Relaxed point defects in GaZn7Co24N6 (R-3m)

Each is one defect in a periodic cell, named by the atoms that it adds and removes. Nearby atoms may have rearranged, and its site needn't be the most stable one. Unless it was free, the lattice is the bulk crystal's, which may come from another functional.

One interstitial H atom (Co24GaHN6Zn7, net moment 26.2 μB), relaxed in r2SCAN with the lattice free:
39
Lattice="5.2111 3.0086 4.2494 0 6.0173 8.4987 5.2111 -3.0086 8.4987" pbc="T T T"
N 2.594 1.493 5.295
Co 2.613 -0.001 6.36
Co 1.31 2.257 6.36
Co 3.954 2.278 6.393
Co 6.474 2.278 6.393
Co 5.214 4.46 6.393
Co 5.214 1.559 8.441
Co 3.961 3.729 8.441
Co 6.466 3.729 8.441
Co 3.924 -0.774 8.489
Co 1.296 3.778 8.489
N 5.214 0.013 9.544
N 2.622 4.502 9.544
Co 3.91 0.743 10.61
Co 6.517 0.743 10.61
Co 2.603 3.008 10.61
Co 3.906 5.265 10.61
Zn 5.214 3.006 10.653
N 7.809 1.507 11.676
N 5.214 6.003 11.676
Co 7.842 -0.005 12.739
Co 3.92 6.787 12.739
Zn 5.214 0.036 12.75
Co 3.925 2.262 12.754
Co 6.502 2.262 12.754
Zn 2.641 4.491 12.75
Co 5.214 4.493 12.754
Zn 7.786 4.491 12.75
H 5.214 3.006 13.802
Zn 7.786 1.52 14.847
Zn 5.214 5.976 14.847
Co 5.214 1.519 14.863
Co 3.926 3.749 14.863
Co 6.501 3.749 14.863
N 7.829 4.516 15.925
Ga 5.214 3.006 16.929
Co 7.797 3.003 16.988
Co 6.503 5.244 16.988
Zn 7.852 4.529 19.096
